Relaxed crystal structures

NiGa2S4 (P-3m1), relaxed in r2SCAN+rVV10:
{"group": "P-3m1", "cell": {"a": 3.612, "c": 12.022}, "sites": [["Ni", "1a", 0, 0, 0], ["Ga", "2d", "1/3", "2/3", 0.2818], ["S", "2d", "1/3", "2/3", 0.0991], ["S", "2d", "1/3", "2/3", 0.6327]]}

MoB2S4 (R3m), relaxed in r2SCAN+rVV10:
{"group": "R3m", "cell": {"a": 3.107, "c": 39.027}, "sites": [["Mo", "3a", 0, 0, 0], ["S", "3a", 0, 0, 0.3738], ["S", "3a", 0, 0, 0.2929], ["S", "3a", 0, 0, 0.1239], ["S", "3a", 0, 0, 0.8762], ["B", "3a", 0, 0, 0.4783], ["B", "3a", 0, 0, 0.5218]]}

WB2S4 (P3), relaxed in r2SCAN+rVV10:
{"group": "P3", "cell": {"a": 8.219, "c": 13.562}, "sites": [["W", "1a", 0, 0, 0], ["W", "3d", 0.1429, 0.4289, 0], ["W", "3d", 0.8571, 0.5717, -0.0003], ["S", "1b", "1/3", "2/3", 0.1171], ["S", "3d", 0.4768, 0.0952, 0.1164], ["S", "3d", 0.1904, 0.2378, 0.1169], ["S", "1b", "1/3", "2/3", 0.8829], ["S", "3d", 0.4762, 0.0951, 0.8828], ["S", "3d", 0.1899, 0.2384, 0.8832], ["S", "1a", 0, 0, 0.3761], ["S", "3d", 0.4284, 0.1434, 0.3771], ["S", "3d", 0.5709, 0.8571, 0.3764], ["B", "1b", "1/3", "2/3", 0.4374], ["B", "3d", 0.7618, 0.8098, 0.4371], ["B", "3d", 0.905, 0.5236, 0.4376], ["B", "1b", "1/3", "2/3", 0.5624], ["B", "3d", 0.7617, 0.8098, 0.5621], ["B", "3d", 0.9049, 0.5235, 0.5626], ["S", "1c", "2/3", "1/3", 0.6234], ["S", "3d", 0.0958, 0.4761, 0.6233], ["S", "3d", 0.2383, 0.19, 0.6227]]}

WB2S4 (R3m), relaxed in r2SCAN+rVV10:
{"group": "R3m", "cell": {"a": 3.108, "c": 39.104}, "sites": [["W", "3a", 0, 0, 0], ["S", "3a", 0, 0, 0.3739], ["S", "3a", 0, 0, 0.2928], ["S", "3a", 0, 0, 0.124], ["S", "3a", 0, 0, 0.8761], ["B", "3a", 0, 0, 0.4783], ["B", "3a", 0, 0, 0.5217]]}

ReB2S4 (P-1), relaxed in r2SCAN+rVV10:
{"group": "P-1", "cell": {"a": 6.235, "b": 6.312, "c": 13.157, "alpha": 89.63, "beta": 90.32, "gamma": 119.92}, "sites": [["Re", "2i", 0.2033, 0.215, -0.0008], ["Re", "2i", 0.7486, 0.1893, -0.0038], ["S", "2i", 0.0859, 0.9365, 0.1341], ["S", "2i", 0.579, 0.8935, 0.1211], ["S", "2i", 0.0804, 0.4324, 0.1063], ["S", "2i", 0.5869, 0.403, 0.0943], ["S", "2i", 0.9149, 0.0843, 0.3741], ["S", "2i", 0.4155, 0.0839, 0.3738], ["S", "2i", 0.9147, 0.5835, 0.3733], ["S", "2i", 0.4148, 0.583, 0.3732], ["B", "2i", 0.249, 0.2499, 0.4357], ["B", "2i", 0.7488, 0.2501, 0.4359], ["B", "2i", 0.2487, 0.7492, 0.4353], ["B", "2i", 0.7484, 0.7494, 0.4355]]}

WB2S4 (P-3m1), relaxed in r2SCAN+rVV10:
{"group": "P-3m1", "cell": {"a": 3.108, "c": 26.161}, "sites": [["W", "2d", "1/3", "2/3", 0.1204], ["S", "2d", "1/3", "2/3", 0.9402], ["S", "2d", "1/3", "2/3", 0.819], ["S", "2d", "1/3", "2/3", 0.3056], ["S", "2d", "1/3", "2/3", 0.5667], ["B", "2c", 0, 0, 0.337], ["B", "2c", 0, 0, 0.4018]]}

MoB2S4 (P-3m1), relaxed in r2SCAN+rVV10:
{"group": "P-3m1", "cell": {"a": 3.107, "c": 26.11}, "sites": [["Mo", "2d", "1/3", "2/3", 0.1202], ["S", "2d", "1/3", "2/3", 0.9402], ["S", "2d", "1/3", "2/3", 0.8194], ["S", "2d", "1/3", "2/3", 0.3052], ["S", "2d", "1/3", "2/3", 0.5669], ["B", "2c", 0, 0, 0.3367], ["B", "2c", 0, 0, 0.4016]]}

WB2S4 (R-3m), relaxed in r2SCAN+rVV10:
{"group": "R-3m", "cell": {"a": 3.108, "c": 78.298}, "sites": [["W", "6c", 0, 0, 0.3736], ["S", "6c", 0, 0, 0.3133], ["S", "6c", 0, 0, 0.2729], ["S", "6c", 0, 0, 0.4355], ["S", "6c", 0, 0, 0.1448], ["B", "6c", 0, 0, 0.2207], ["B", "6c", 0, 0, 0.199]]}
